Relaxed structures from a DFT study of one CO2 molecule in organosilicate glass (SiCOH) with one methyl group to each Si (modelled as Si22C22O33H66)

They can include metastable forms, forms that only their symmetry keeps from distorting, and reference structures, such as a clean host or a free molecule. Many lattices were held, and may come from another functional. Learned potentials proposed many of the starting structures, and made any amorphous part.

A cell of the film (22 C, 66 H, 33 O and 22 Si atoms), relaxed in r2SCAN+rVV10:
143
Lattice="11.0894 -0.0019 -0.0105 -0.0254 12.0279 0.3979 -0.02 0.3939 12.4046" pbc="T T T"
Si 4.718 3.514 0.143
C 5.818 2.039 0.191
H 0.956 1.75 0.263
O 1.325 7.097 0.302
C 0.787 2.826 0.369
H 10.83 2.966 0.638
O 5.553 4.836 0.615
O 6.149 7.361 0.971
Si 6.348 8.989 1.091
H 6.185 1.861 1.207
O 3.473 3.317 1.173
O 3.675 6.575 1.27
H 3.965 9.503 1.412
Si 5.223 6.149 1.524
Si 1.927 3.491 1.647
Si 2.094 6.578 1.645
H 8.952 2.503 1.887
H 9.413 4.216 1.872
H 10.051 7.131 1.912
O 7.727 9.251 1.934
O 1.617 5.06 1.978
C 4.883 9.714 1.974
H 4.977 10.8 2.073
H 10.609 12.044 2.109
H 7.731 3.75 2.166
H 8.516 6.311 2.217
H 0.86 10.901 2.21
C 8.774 3.476 2.361
H 0.972 0.409 2.701
C 9.274 6.96 2.661
H 2.019 8.719 2.844
C 0.281 11.628 2.79
H 7.445 12.042 2.87
O 1.755 2.68 3.044
H 4.766 9.296 2.981
C 1.782 7.678 3.085
Si 8.527 8.559 3.17
C 5.479 5.787 3.313
H 6.09 0.559 3.448
H 0.748 7.646 3.436
H 9.723 6.429 3.503
H 4.856 4.933 3.604
H 6.515 5.549 3.571
O 9.699 9.551 3.656
H 5.182 6.644 3.928
H 2.429 7.386 3.921
C 6.97 11.973 3.856
H 6.667 10.931 3.996
Si 9.107 3.369 4.172
Si 10.555 10.809 4.212
O 7.447 8.342 4.378
O 10.699 3.277 4.468
Si 1.179 2.898 4.556
Si 8.143 0.483 4.793
O 8.331 2.09 4.783
O 8.528 4.684 4.931
H 2.089 5.166 4.879
H 4.399 1.459 5.014
O 9.578 11.829 5.01
H 3.817 11.87 4.961
O 1.343 1.478 5.33
O 0.567 10.244 5.273
C 4.011 0.514 5.413
C 2.146 4.214 5.418
H 3.203 3.928 5.48
H 10.359 7.339 5.583
H 0.083 5.777 5.761
Si 7.334 8.175 5.991
C 10.412 6.427 6.188
H 4.897 8.05 6.167
H 5.458 9.736 6.229
Si 2.439 0.798 6.326
Si 8.79 5.547 6.282
H 1.794 4.367 6.443
O 7.566 6.619 6.413
H 1.742 7.867 6.35
H 4.769 12.11 6.441
C 5.673 8.715 6.56
O 8.523 9.079 6.636
O 7.486 12.105 6.631
Si 0.935 10.132 6.854
C 1.93 8.606 7.135
H 2.999 8.836 7.138
H 10.751 6.71 7.189
O 1.796 11.437 7.3
O 2.72 1.79 7.59
O 8.746 4.537 7.554
H 5.609 8.692 7.654
O 10.667 10.12 7.742
H 3.266 6.091 7.914
Si 9.191 9.547 8.031
O 9.014 1.198 8.099
H 4.627 4.97 8.053
H 1.671 8.15 8.094
Si 7.781 12.175 8.225
H 5.864 1.562 8.292
C 3.991 5.663 8.614
C 6.266 0.632 8.712
O 8.271 10.693 8.714
O 0.393 1.793 8.79
Si 1.971 2.075 9.01
H 4.625 6.476 8.981
O 9.242 8.29 9.036
H 5.466 11.891 9.016
Si 8.873 4.609 9.178
Si 9.958 1.718 9.317
O 2.156 3.644 9.389
O 9.93 5.793 9.546
H 6.827 5.889 9.602
O 9.469 3.209 9.737
H 6.514 4.153 9.679
H 3.315 8.651 9.691
H 6.447 0.792 9.78
C 7.235 4.932 9.945
Si 3.111 4.812 9.989
Si 9.956 7.314 10.117
O 0.428 7.767 10.247
C 2.699 0.961 10.288
H 3.781 1.117 10.348
H 2.499 11.947 10.395
C 9.833 0.591 10.772
O 2.187 5.862 10.824
C 3.099 8.584 10.762
H 10.142 11.609 10.907
O 4.147 4.116 11.034
H 7.3 4.97 11.037
H 8.802 0.514 11.134
Si 1.738 7.398 11.131
H 2.838 9.588 11.115
H 5.62 10.07 11.228
H 2.277 1.117 11.285
H 4.012 8.272 11.28
H 7.359 9.734 11.251
H 10.449 0.95 11.601
H 8.015 7.261 11.627
C 9.094 7.402 11.729
H 0.917 3.695 11.799
C 6.531 10.155 11.829
H 6.666 2.57 11.942
H 6.735 11.224 11.963
H 9.263 8.36 12.231
H 5.26 1.536 12.271
H 9.472 6.612 12.384

A cell of the film with one added CO2 (23 C, 66 H, 35 O and 22 Si atoms), relaxed in r2SCAN+rVV10:
146
Lattice="11.7805 -0.0868 0.4694 -0.0951 12.0112 -0.5051 0.4679 -0.5009 11.1745" pbc="T T T"
O 1.019 5.566 0.156
O 10.84 7.221 0.211
O 0.885 10.723 0.274
C 10.538 0.261 0.576
H 10.998 1.254 0.565
H 7.85 9.463 0.569
Si 2.474 10.788 0.637
Si 2.524 5.667 0.792
H 2.753 1.204 0.86
H 9.989 3.596 0.886
H 5.494 8.87 0.895
C 8.706 8.959 1.027
O 2.785 7.224 1.148
H 7.227 11.737 1.061
O 7.095 2.689 1.166
H 9.206 5.146 1.204
H 4.218 0.512 1.531
H 10.213 0.055 1.602
C 3.126 0.473 1.583
H 8.318 8.106 1.594
C 9.49 4.192 1.66
H 5.652 7.325 1.735
H 9.165 9.659 1.728
C 5.272 8.349 1.832
O 2.757 9.763 1.865
H 0.82 1.667 2.113
H 2.61 3.54 2.056
C 6.772 11.852 2.05
Si 3.451 8.312 2.172
C 2.76 4.601 2.276
H 6.02 0.522 2.441
Si 8.031 3.293 2.363
H 10.246 4.399 2.422
H 6.394 10.882 2.381
H 2.818 0.781 2.587
H 3.8 4.714 2.607
H 5.835 8.834 2.636
C 0.172 2.154 2.844
H 0.417 3.22 2.868
H 6.639 5.253 2.933
H 11.313 9.207 2.941
H 10.918 1.972 2.974
H 2.106 4.879 3.107
O 8.584 2.011 3.227
C 6.947 4.332 3.445
O 9.246 11.599 3.439
Si 8.056 0.567 3.748
H 6.043 3.769 3.701
H 9.835 8.572 3.697
C 3.097 7.854 3.929
C 10.728 9.178 3.868
O 11.681 5.953 4.12
H 2.024 7.721 4.101
H 3.381 11.192 4.102
H 3.597 6.916 4.191
H 4.658 0.484 4.438
H 7.438 4.612 4.38
C 10.551 6.085 4.388
Si 10.303 10.87 4.443
Si 0.296 1.422 4.519
O 9.418 6.211 4.644
H 3.461 8.623 4.619
H 11.339 8.693 4.637
H 7.525 8.755 4.917
O 11.767 -0.269 4.993
H 3.995 4.809 5.072
C 4.059 -0.074 5.163
O 7.314 0.764 5.186
O 1.771 1.625 5.157
H 6.739 10.315 5.233
H 4.652 11.413 5.33
H 0.923 4.557 5.445
H 1.387 9.824 5.378
C 7.179 9.432 5.708
H 5.484 5.483 5.758
O 10.951 2.058 5.905
O 9.637 10.844 5.938
C 4.53 5.009 6.006
Si 2.938 1.027 6.12
H 6.388 8.916 6.261
O 6.264 2.858 6.421
H 1.752 5.781 6.409
C 1.079 9.637 6.411
C 1.183 4.848 6.466
Si 7.191 1.55 6.586
H 3.938 5.718 6.589
H 7.473 6.67 6.589
H 1.249 8.579 6.629
O 3.695 2.326 6.728
Si 8.594 9.927 6.793
Si 4.838 3.454 6.941
H 1.835 4.067 6.868
H 11.782 9.733 6.948
O 8.629 1.991 7.133
H 8.233 5.186 7.172
Si 10.208 2.282 7.327
O 9.416 8.638 7.325
O 2.27 0.208 7.359
C 7.928 6.195 7.463
O 10.799 6.438 7.622
Si 1.984 10.759 7.552
O 6.479 0.561 7.662
O 10.338 3.864 7.674
H 5.22 7.802 7.79
O 3.454 10.146 7.909
Si 11.466 4.987 7.974
Si 9.393 7.172 8.028
O 8.09 10.788 8.088
H 7.165 6.106 8.24
H 10.77 0.194 8.484
O 4.91 3.776 8.531
H 1.404 7.637 8.544
C 10.893 1.263 8.684
H 11.959 1.455 8.846
C 5.343 8.17 8.813
H 7.663 3.754 8.907
H 2.724 6.49 8.869
O 1.171 11.009 8.936
Si 6.981 -0.212 9.004
H 6.417 8.244 9.02
Si 4.527 9.803 9.083
O 5.643 10.989 9.115
H 2.063 2.899 9.221
C 1.918 7.074 9.33
H 2.929 1.377 9.462
H 4.932 7.41 9.486
H 10.361 1.494 9.611
O 11.831 4.881 9.564
O 9.393 7.361 9.644
C 2.772 2.377 9.873
Si 4.343 3.332 9.993
C 7.936 3.699 9.963
H 9.027 3.654 10.023
H 2.373 7.791 10.018
O 7.52 0.847 10.097
Si 0.729 5.963 10.2
O 11.254 9.124 10.317
H 7.615 4.637 10.434
O 3.79 9.779 10.521
O 5.494 2.446 10.731
Si 12.089 10.467 10.703
H 2.284 2.282 10.85
Si 7.117 2.276 10.79
O 4.08 4.71 10.831
Si 10.316 7.913 10.872
H 10.121 -0.218 11.107

A cell of the film with one added CO2 (23 C, 66 H, 35 O and 22 Si atoms), relaxed in r2SCAN+rVV10:
146
Lattice="11.7805 -0.0868 0.4694 -0.0951 12.0112 -0.5051 0.4679 -0.5009 11.1745" pbc="T T T"
O 1.136 5.623 0.064
O 0.882 11.059 0.073
C 5.95 6.857 0.32
C 10.298 0.282 0.499
H 10.688 1.304 0.469
Si 2.671 5.588 0.621
Si 2.392 10.756 0.581
H 7.829 9.229 0.75
O 3.165 7.089 1.004
O 6.104 6.021 1.124
C 8.734 8.754 1.142
H 7.371 11.652 1.06
H 3.452 1.005 1.183
H 10.3 3.618 1.177
O 7.278 2.762 1.273
H 9.357 5.105 1.319
H 9.994 0.065 1.527
O 2.289 9.51 1.62
H 8.439 7.846 1.681
H 2.687 3.395 1.766
H 4.149 11.882 1.767
C 3.269 0.195 1.898
C 9.683 4.21 1.862
H 5.344 9.036 1.927
H 9.185 9.444 1.86
H 0.798 1.418 1.981
C 6.873 11.818 2.02
C 2.848 4.438 2.052
Si 3.046 8.191 2.21
H 6.166 0.528 2.346
H 3.875 4.513 2.432
H 6.436 10.876 2.361
Si 8.209 3.297 2.51
H 0.446 3.051 2.58
H 2.706 0.591 2.746
C 0.166 1.997 2.66
H 10.328 4.547 2.68
H 10.912 1.814 2.8
C 4.76 8.636 2.764
H 2.163 4.664 2.873
H 11.348 9.059 3.136
H 1.112 7.021 3.197
H 5.287 7.76 3.16
O 8.672 1.951 3.331
H 7.093 5.371 3.254
O 9.312 11.499 3.438
C 2.051 7.443 3.574
H 4.745 9.398 3.551
C 7.225 4.363 3.657
Si 8.131 0.485 3.77
H 6.236 3.935 3.841
H 9.843 8.506 3.894
H 2.619 6.635 4.047
C 10.747 9.102 4.051
H 1.801 8.166 4.35
H 3.425 11.18 4.345
Si 0.3 1.419 4.391
Si 10.357 10.841 4.505
H 4.715 0.459 4.643
H 7.731 4.436 4.626
H 7.667 9.165 4.744
O 1.804 1.7 4.938
H 11.318 8.625 4.853
O 11.812 -0.279 5.001
H 4.182 5.003 5.109
O 7.382 0.596 5.216
H 0.776 5.03 5.187
H 1.453 9.987 5.33
C 4.048 -0.02 5.366
H 6.566 10.269 5.561
C 7.274 9.451 5.727
H 4.57 11.554 5.654
O 10.989 2.106 5.776
H 5.616 5.558 5.993
O 9.685 10.927 5.997
Si 2.827 1.16 6.078
C 4.639 5.078 6.101
H 6.725 8.593 6.122
O 6.121 2.687 6.167
C 1.175 5.04 6.207
H 1.778 4.138 6.341
H 1.826 5.914 6.297
H 7.93 6.445 6.316
C 1.375 9.647 6.367
Si 7.213 1.55 6.506
H 2.024 8.775 6.497
H 0.342 9.325 6.54
O 3.537 2.482 6.696
H 4.011 5.724 6.72
Si 8.655 9.982 6.839
O 8.608 2.241 6.893
Si 4.851 3.419 6.87
O 1.954 0.431 7.244
Si 10.203 2.398 7.164
H 4.758 8.451 7.23
C 8.038 6.262 7.392
O 9.506 8.713 7.373
O 10.421 3.966 7.527
H 8.21 5.191 7.525
Si 1.846 11.01 7.515
O 6.635 0.676 7.748
O 10.883 6.538 7.692
Si 11.56 5.065 7.861
H 7.094 6.52 7.882
Si 9.456 7.238 8.05
O 3.348 10.787 8.095
O 8.123 10.801 8.148
H 10.793 0.294 8.291
C 5.05 8.508 8.283
H 6.139 8.452 8.346
O 5.146 3.558 8.459
H 1.392 7.772 8.534
C 10.76 1.352 8.559
H 2.732 6.624 8.743
O 0.797 11.105 8.738
H 4.654 7.634 8.803
H 11.762 1.642 8.89
H 8.008 3.608 8.93
Si 4.457 10.079 9.044
Si 7.079 -0.138 9.084
H 2.298 2.478 9.233
O 5.692 11.132 9.193
C 1.941 7.172 9.267
H 10.076 1.461 9.404
O 12.026 4.857 9.419
H 3.372 1.096 9.495
O 9.365 7.392 9.668
C 3.088 2.08 9.879
Si 4.543 3.203 9.926
C 8.252 3.639 9.994
H 2.42 7.846 9.981
H 9.337 3.529 10.09
Si 0.813 5.971 10.091
O 7.68 0.861 10.202
H 7.998 4.635 10.365
O 11.223 9.121 10.439
O 3.813 9.811 10.508
O 4.134 4.636 10.587
Si 11.928 10.576 10.624
O 6.3 7.198 10.697
O 5.728 2.529 10.807
H 2.661 1.942 10.879
Si 7.34 2.315 10.887
Si 10.318 7.857 10.908
H 9.881 -0.265 11.031
O 11.336 6.635 11.28

A cell of the film with one added CO2 (23 C, 66 H, 35 O and 22 Si atoms), relaxed in r2SCAN+rVV10:
146
Lattice="11.7805 -0.0868 0.4694 -0.0951 12.0112 -0.5051 0.4679 -0.5009 11.1745" pbc="T T T"
O 0.996 5.578 0.152
O 10.821 7.24 0.212
O 0.863 10.734 0.266
C 10.519 0.277 0.571
H 10.979 1.269 0.558
H 7.83 9.483 0.562
Si 2.453 10.798 0.626
Si 2.503 5.677 0.785
H 2.732 1.215 0.852
H 9.958 3.621 0.89
H 5.483 8.868 0.905
C 8.684 8.978 1.024
O 2.771 7.235 1.132
H 7.2 11.742 1.055
O 7.067 2.693 1.162
H 9.163 5.165 1.213
H 4.199 0.522 1.517
H 10.198 0.071 1.598
C 3.107 0.483 1.573
H 8.293 8.126 1.591
C 9.453 4.21 1.665
H 9.142 9.678 1.725
H 5.633 7.33 1.762
C 5.252 8.355 1.845
O 2.738 9.772 1.854
C 6.745 11.858 2.044
H 0.796 1.68 2.102
H 2.579 3.556 2.061
Si 3.426 8.32 2.165
C 2.729 4.618 2.277
H 5.994 0.529 2.436
Si 8 3.297 2.361
H 10.206 4.42 2.43
H 6.365 10.888 2.376
H 2.802 0.788 2.577
H 3.767 4.731 2.614
H 5.806 8.849 2.65
C 0.149 2.166 2.834
H 0.395 3.232 2.86
H 6.597 5.246 2.948
H 11.303 9.223 2.932
H 10.895 1.985 2.966
H 2.07 4.9 3.103
O 8.562 2.014 3.217
C 6.908 4.322 3.449
O 9.218 11.601 3.433
Si 8.031 0.572 3.741
H 6.005 3.751 3.697
H 9.821 8.584 3.673
C 3.053 7.858 3.917
C 10.713 9.188 3.855
H 1.978 7.73 4.08
H 3.359 11.19 4.096
O 11.589 5.919 4.232
H 3.546 6.917 4.18
H 4.637 0.479 4.428
H 7.394 4.593 4.39
Si 10.28 10.877 4.435
Si 0.276 1.433 4.508
C 10.456 6.093 4.455
H 3.416 8.623 4.613
H 11.319 8.699 4.625
O 9.318 6.26 4.662
H 7.501 8.761 4.912
O 11.739 -0.256 4.986
O 1.754 1.629 5.142
H 3.973 4.816 5.069
C 4.038 -0.076 5.154
O 7.289 0.773 5.178
H 6.716 10.32 5.231
H 4.63 11.412 5.322
H 1.365 9.825 5.371
H 0.913 4.571 5.457
C 7.156 9.437 5.705
H 5.462 5.49 5.753
O 10.939 2.076 5.899
O 9.615 10.846 5.931
C 4.508 5.015 6.002
Si 2.918 1.03 6.108
H 6.366 8.921 6.258
O 6.247 2.867 6.421
H 1.739 5.784 6.436
C 1.045 9.652 6.404
C 1.167 4.852 6.482
Si 7.172 1.557 6.579
H 3.917 5.723 6.587
H 7.442 6.674 6.6
H 1.193 8.592 6.632
O 3.679 2.328 6.713
Si 8.573 9.93 6.788
Si 4.818 3.459 6.935
H 1.813 4.067 6.885
H 11.752 9.768 6.931
O 8.614 1.994 7.12
H 8.205 5.193 7.181
O 2.247 0.217 7.348
Si 10.191 2.29 7.319
O 9.394 8.641 7.32
C 7.9 6.202 7.473
Si 1.958 10.769 7.543
O 10.771 6.441 7.616
O 6.463 0.569 7.657
O 10.314 3.871 7.674
H 5.195 7.805 7.776
O 3.428 10.151 7.896
Si 11.442 4.993 7.978
Si 9.368 7.178 8.029
O 8.071 10.792 8.082
H 7.14 6.114 8.253
H 10.751 0.199 8.471
O 4.882 3.778 8.527
H 1.38 7.643 8.535
C 10.875 1.267 8.674
H 11.94 1.458 8.839
C 5.313 8.172 8.8
H 7.64 3.75 8.9
H 2.7 6.499 8.865
O 1.15 11.021 8.929
Si 6.961 -0.209 8.997
H 6.386 8.243 9.012
Si 4.501 9.808 9.069
O 5.62 10.99 9.1
H 2.034 2.907 9.22
C 1.893 7.083 9.323
H 2.897 1.383 9.454
H 4.896 7.412 9.47
H 10.341 1.496 9.601
O 11.798 4.893 9.569
O 9.373 7.371 9.644
C 2.743 2.382 9.869
Si 4.316 3.332 9.988
C 7.911 3.697 9.956
H 9.002 3.653 10.018
H 2.347 7.803 10.009
O 7.497 0.846 10.095
Si 0.704 5.977 10.199
O 11.228 9.14 10.311
H 7.59 4.637 10.425
O 3.766 9.787 10.508
O 5.468 2.444 10.723
Si 12.067 10.481 10.696
H 2.257 2.285 10.846
Si 7.091 2.276 10.785
O 4.058 4.71 10.829
Si 10.294 7.928 10.87
H 10.1 -0.203 11.105

A cell of the film with one added CO2 (23 C, 66 H, 35 O and 22 Si atoms), relaxed in r2SCAN+rVV10:
146
Lattice="11.7805 -0.0868 0.4694 -0.0951 12.0112 -0.5051 0.4679 -0.5009 11.1745" pbc="T T T"
O 1.03 5.56 -0.126
O 0.804 10.767 0.268
C 10.399 0.173 0.445
H 10.855 1.165 0.488
H 10.213 3.2 0.64
Si 2.405 5.667 0.737
H 5.377 9.118 0.718
Si 2.386 10.829 0.668
H 7.92 9.261 0.833
H 9.638 4.833 0.989
H 2.78 1.263 1.066
O 2.701 7.218 1.085
C 8.81 8.697 1.127
H 5.589 7.439 1.241
H 7.193 11.547 1.166
O 7.197 2.892 1.312
H 9.982 -0.044 1.434
C 9.88 3.864 1.443
H 8.47 7.79 1.638
C 5.225 8.424 1.552
H 4.173 0.424 1.731
C 3.079 0.46 1.743
H 9.371 9.305 1.839
O 2.658 9.733 1.837
H 0.557 0.866 2.117
H 10.733 4.034 2.106
Si 3.442 8.312 2.051
C 6.733 11.819 2.121
H 2.444 3.649 2.204
C 2.154 4.701 2.292
H 6.085 0.585 2.422
Si 8.409 3.237 2.372
O 5.21 4.977 2.368
H 5.853 8.759 2.385
H 0.677 2.598 2.462
H 6.215 10.946 2.526
H 1.091 4.729 2.554
C 0.151 1.68 2.717
H 2.764 0.722 2.755
C 5.052 3.908 2.813
H 10.882 1.705 2.918
H 2.697 5.136 3.134
O 8.714 1.848 3.179
H 7.663 5.461 3.239
O 4.87 2.857 3.29
H 11.175 8.942 3.299
O 9.194 11.448 3.521
C 7.944 4.491 3.661
Si 8.069 0.491 3.792
C 3.267 7.848 3.835
H 9.644 8.43 4.033
H 3.868 6.965 4.074
H 2.225 7.639 4.096
C 10.556 9.01 4.201
H 3.442 11.214 4.21
H 7.151 4.156 4.339
H 8.836 4.642 4.285
Si 0.233 1.266 4.496
H 3.617 8.664 4.479
H 4.666 0.558 4.564
Si 10.206 10.772 4.611
O 11.605 11.595 4.65
H 0.461 5.299 4.88
H 11.104 8.539 5.023
H 7.364 8.988 4.991
O 1.691 1.577 5.139
O 7.337 0.812 5.216
H 4.016 4.929 5.247
C 4.06 -0.011 5.274
H 1.352 9.88 5.334
H 6.532 10.468 5.478
H 4.636 11.521 5.489
O 10.874 2.016 5.768
H 1.546 4.255 5.813
C 0.981 5.193 5.839
H 1.689 6.022 5.924
C 7.021 9.567 5.858
O 9.499 10.942 6.077
Si 2.849 1.055 6.157
C 4.444 5.06 6.246
H 5.384 5.612 6.15
H 7.692 6.505 6.315
O 6.121 2.832 6.408
H 6.274 8.964 6.381
C 1.204 9.561 6.37
H 1.624 8.557 6.476
Si 7.176 1.624 6.598
O 3.527 2.392 6.783
H 3.746 5.672 6.824
Si 8.471 10.005 6.921
Si 4.744 3.43 7.046
H 11.906 9.406 7.019
O 8.588 2.214 7.07
Si 10.193 2.393 7.193
H 8.195 5.129 7.302
C 7.923 6.187 7.339
O 9.297 8.686 7.34
O 2.156 0.228 7.375
O 10.4 3.984 7.429
Si 1.969 10.759 7.541
O 10.76 6.571 7.644
Si 11.518 5.128 7.659
O 6.581 0.655 7.76
H 7.017 6.289 7.943
H 5.177 7.918 7.899
O 3.482 10.28 7.93
Si 9.305 7.209 8.006
O 8.043 10.813 8.275
H 10.757 0.345 8.418
H 1.446 7.816 8.455
C 10.864 1.42 8.595
O 4.916 3.624 8.652
O 0.39 4.969 8.665
H 11.926 1.627 8.762
H 2.836 6.775 8.83
C 5.375 8.338 8.889
O 1.091 10.914 8.895
H 7.597 3.799 8.983
H 6.459 8.433 9.015
Si 6.999 -0.098 9.141
Si 4.521 9.96 9.138
C 1.939 7.247 9.248
O 5.595 11.185 9.226
H 2.158 2.659 9.295
H 10.32 1.666 9.512
O 9.205 7.402 9.619
H 5.023 7.61 9.628
H 3.06 1.194 9.7
Si 0.796 5.96 9.899
C 2.84 2.215 10.028
H 9.035 3.741 10.008
C 7.941 3.783 10.02
H 2.258 7.945 10.025
Si 4.368 3.237 10.139
O 7.589 0.939 10.235
O 11.213 9.022 10.334
H 7.648 4.734 10.482
O 3.723 9.902 10.539
Si 12.007 10.403 10.669
Si 10.26 7.788 10.805
H 10.048 -0.305 10.894
Si 7.191 2.372 10.931
O 5.562 2.46 10.932
H 2.299 2.167 10.979
O 4.079 4.616 10.961
O 11.233 6.503 11.039

A cell of the film with one added CO2 (23 C, 66 H, 35 O and 22 Si atoms), relaxed in r2SCAN+rVV10:
146
Lattice="11.7805 -0.0868 0.4694 -0.0951 12.0112 -0.5051 0.4679 -0.5009 11.1745" pbc="T T T"
O 1.106 5.554 -0.048
H 5.722 7.643 0.242
H 5.54 9.405 0.209
O 0.894 10.62 0.454
C 10.494 0.151 0.749
Si 2.561 5.689 0.676
Si 2.51 10.711 0.703
H 2.687 1.091 0.793
H 10.922 1.158 0.783
C 5.476 8.524 0.848
O 2.853 7.262 0.927
H 8.204 9.558 0.884
H 10.158 3.471 1.151
C 9.009 8.871 1.16
H 6.991 11.603 1.246
O 7.128 2.578 1.28
H 9.234 4.972 1.272
H 4.214 0.516 1.444
C 3.128 0.429 1.544
H 6.259 8.616 1.607
H 10.112 -0.09 1.745
H 8.562 8.002 1.653
Si 3.853 8.283 1.721
C 9.54 4.076 1.824
H 9.648 9.383 1.878
O 2.999 9.684 1.881
H 2.308 3.649 2.009
C 2.595 4.684 2.221
H 0.852 1.614 2.306
C 6.62 11.737 2.267
H 2.843 0.787 2.535
Si 8.067 3.167 2.482
H 10.184 4.409 2.646
H 3.607 4.657 2.637
H 6.261 10.774 2.644
H 5.86 0.405 2.728
C 0.111 2.093 2.949
H 10.906 1.877 2.968
H 0.325 3.164 2.99
H 1.92 5.069 2.992
H 6.779 5.193 2.994
H 4.86 6.542 3.019
O 8.558 1.857 3.333
C 4.306 7.444 3.309
H 11.354 8.977 3.309
C 7.037 4.28 3.546
O 9.158 11.408 3.49
Si 8 0.433 3.877
H 6.107 3.791 3.854
H 3.454 7.107 3.904
H 4.984 8.039 3.925
H 3.37 11.723 3.933
H 9.815 8.393 3.974
C 10.682 9.03 4.173
H 4.3 1.279 4.401
H 7.568 4.576 4.457
Si 10.216 10.771 4.559
O 11.564 11.679 4.561
H 7.449 9.081 4.726
H 0.37 5.015 5.003
H 11.204 8.607 5.037
C 3.93 0.482 5.058
Si 11.849 1.292 5.102
H 4.118 4.995 5.181
O 3.727 9.702 5.184
O 7.355 0.66 5.354
O 1.416 1.709 5.461
H 6.382 10.264 5.494
H 4.792 0.03 5.552
H 1.031 9.915 5.647
C 3.299 8.756 5.715
C 7.055 9.424 5.691
O 10.576 1.914 5.892
H 1.518 4.115 6.01
C 0.905 5.018 5.96
H 1.562 5.89 5.974
O 9.5 10.867 6.03
H 5.475 5.645 6.117
H 6.466 8.606 6.114
Si 2.752 1.233 6.249
C 4.524 5.111 6.191
O 2.869 7.795 6.218
O 5.996 2.717 6.301
H 7.526 6.486 6.584
Si 7.047 1.547 6.658
C 0.727 9.932 6.698
H 3.826 5.73 6.757
Si 8.443 9.908 6.815
O 3.396 2.591 6.863
Si 4.741 3.486 7.004
H 0.545 8.912 7.041
H 11.548 10.37 7.201
O 8.385 2.188 7.274
O 9.267 8.604 7.293
Si 10 2.32 7.353
H 8.21 5.091 7.424
O 2.309 0.29 7.495
O 10.296 3.895 7.594
C 7.893 6.129 7.553
O 10.736 6.484 7.718
H 5.177 7.92 7.661
Si 1.897 10.895 7.732
O 6.362 0.589 7.778
Si 11.45 5.016 7.783
O 3.332 10.149 7.964
Si 9.311 7.187 8.083
O 7.915 10.714 8.131
H 7.058 6.145 8.257
H 1.523 7.622 8.346
H 10.455 0.256 8.607
O 5.041 3.652 8.591
C 10.712 1.314 8.716
H 11.804 1.403 8.739
C 5.32 8.23 8.698
H 2.87 6.567 8.787
H 6.394 8.331 8.885
Si 6.881 -0.222 9.088
H 7.687 3.774 9.096
Si 4.447 9.807 9.097
C 1.997 7.1 9.18
O 5.513 11.033 9.217
O 1.235 11.165 9.194
H 2.139 2.827 9.27
O 12.089 4.793 9.272
H 4.951 7.417 9.331
H 2.994 1.316 9.596
H 10.331 1.653 9.684
O 9.306 7.513 9.677
H 2.349 7.843 9.898
C 2.838 2.335 9.952
Si 4.425 3.257 10.048
Si 0.834 5.913 9.957
C 7.988 3.659 10.137
O 7.528 0.785 10.171
H 9.08 3.605 10.172
O 11.374 9.094 10.325
O 3.706 9.685 10.523
H 7.683 4.569 10.672
O 5.542 2.378 10.839
O 4.202 4.664 10.843
Si 10.401 7.88 10.831
Si 7.16 2.205 10.904
H 2.35 2.287 10.932
Si 12.124 10.438 10.872
O 11.332 6.572 11.1
H 10.12 -0.335 11.223
